Relaxed structures from a DFT study of atomic C adsorbed on Rh(211)

They can include metastable forms and reference structures, such as a clean host or a free molecule. Learned potentials proposed many of the starting structures, and made any amorphous part.

A slab (CRh72), relaxed in rev-vdW-DF2 with the first 36 atoms held:
73
Lattice="10.4379 0 0 -2.0876 10.227 0 0 0 22.5" pbc="T T F"
Rh 9.394 0.852 6
Rh 7.307 2.557 6
Rh 5.219 4.261 6
Rh 3.131 5.966 6
Rh 1.044 7.67 6
Rh -1.044 9.375 6
Rh 3.479 0 6.778
Rh 1.392 1.704 6.778
Rh -0.696 3.409 6.778
Rh 7.654 5.114 6.778
Rh 5.567 6.818 6.778
Rh 3.479 8.523 6.778
Rh 5.915 0.852 7.556
Rh 3.827 2.557 7.556
Rh 1.74 4.261 7.556
Rh -0.348 5.966 7.556
Rh 8.002 7.67 7.556
Rh 5.915 9.375 7.556
Rh 0 0 8.334
Rh 8.35 1.704 8.334
Rh 6.263 3.409 8.334
Rh 4.175 5.114 8.334
Rh 2.088 6.818 8.334
Rh 0 8.523 8.334
Rh 2.436 0.852 9.112
Rh 0.348 2.557 9.112
Rh 8.698 4.261 9.112
Rh 6.611 5.966 9.112
Rh 4.523 7.67 9.112
Rh 2.436 9.375 9.112
Rh 6.959 0 9.89
Rh 4.871 1.704 9.89
Rh 2.783 3.409 9.89
Rh 0.696 5.114 9.89
Rh -1.392 6.818 9.89
Rh 6.959 8.523 9.89
Rh 9.39 0.847 10.628
Rh 7.295 2.538 10.65
Rh 5.207 4.246 10.653
Rh 3.118 5.949 10.655
Rh 1.031 7.656 10.653
Rh -1.06 9.359 10.65
Rh 1.369 1.681 11.4
Rh 9.724 3.382 11.4
Rh 7.637 5.086 11.393
Rh 5.545 6.793 11.407
Rh 3.46 8.496 11.407
Rh 1.368 10.204 11.393
Rh 5.895 0.85 12.18
Rh 3.822 2.559 12.175
Rh 1.739 4.261 12.175
Rh -0.344 5.961 12.174
Rh 8.005 7.651 12.18
Rh 5.894 9.35 12.166
Rh 6.264 3.4 13.036
Rh 4.175 5.109 13.04
Rh 2.083 6.817 13.04
Rh -0.009 8.522 13.036
Rh 0.059 0.007 13.063
Rh 8.345 1.764 13.063
Rh 2.449 0.86 13.71
Rh 0.381 2.597 13.713
Rh 8.703 4.276 13.71
Rh 6.588 5.934 13.68
Rh 4.483 7.621 13.717
Rh 2.409 9.346 13.68
C 6.608 10.224 13.93
Rh 4.833 1.664 14.418
Rh 2.773 3.381 14.421
Rh 0.671 5.098 14.421
Rh 9.014 6.773 14.418
Rh 6.955 8.388 14.54
Rh 4.74 10.196 14.54

A slab (CRh72), relaxed in rev-vdW-DF2 with the first 36 atoms held:
73
Lattice="10.4379 0 0 -2.0876 10.227 0 0 0 22.5" pbc="T T F"
Rh 9.394 0.852 6
Rh 7.307 2.557 6
Rh 5.219 4.261 6
Rh 3.131 5.966 6
Rh 1.044 7.67 6
Rh -1.044 9.375 6
Rh 3.479 0 6.778
Rh 1.392 1.704 6.778
Rh -0.696 3.409 6.778
Rh 7.654 5.114 6.778
Rh 5.567 6.818 6.778
Rh 3.479 8.523 6.778
Rh 5.915 0.852 7.556
Rh 3.827 2.557 7.556
Rh 1.74 4.261 7.556
Rh -0.348 5.966 7.556
Rh 8.002 7.67 7.556
Rh 5.915 9.375 7.556
Rh 0 0 8.334
Rh 8.35 1.704 8.334
Rh 6.263 3.409 8.334
Rh 4.175 5.114 8.334
Rh 2.088 6.818 8.334
Rh 0 8.523 8.334
Rh 2.436 0.852 9.112
Rh 0.348 2.557 9.112
Rh 8.698 4.261 9.112
Rh 6.611 5.966 9.112
Rh 4.523 7.67 9.112
Rh 2.436 9.375 9.112
Rh 6.959 0 9.89
Rh 4.871 1.704 9.89
Rh 2.783 3.409 9.89
Rh 0.696 5.114 9.89
Rh -1.392 6.818 9.89
Rh 6.959 8.523 9.89
Rh 7.299 2.547 10.644
Rh 9.382 0.837 10.651
Rh 5.207 4.246 10.651
Rh 3.118 5.951 10.654
Rh 1.034 7.659 10.66
Rh -1.056 9.359 10.654
Rh 1.373 1.676 11.395
Rh 9.727 3.389 11.389
Rh 7.638 5.095 11.389
Rh 5.543 6.794 11.395
Rh 3.463 8.503 11.411
Rh 1.376 10.207 11.411
Rh 5.918 0.857 12.188
Rh 3.831 2.542 12.189
Rh 1.735 4.257 12.175
Rh -0.352 5.961 12.173
Rh 7.999 7.665 12.175
Rh 5.9 9.375 12.189
Rh 8.351 1.722 13.008
Rh 6.279 3.413 13.008
Rh 4.174 5.098 13.032
Rh 2.091 6.796 13.049
Rh -0.023 8.521 13.049
Rh 8.335 10.223 13.032
Rh 2.383 0.858 13.688
Rh 0.325 2.551 13.69
Rh 8.692 4.253 13.694
Rh 6.61 5.942 13.69
Rh 4.539 7.62 13.688
Rh 2.375 9.301 13.73
Rh 2.706 3.381 14.426
Rh 0.654 5.072 14.415
Rh 9.014 6.769 14.415
Rh 6.947 8.441 14.426
Rh 4.84 1.839 14.512
Rh 5.009 10.223 14.511
C 5.313 0.116 15.072
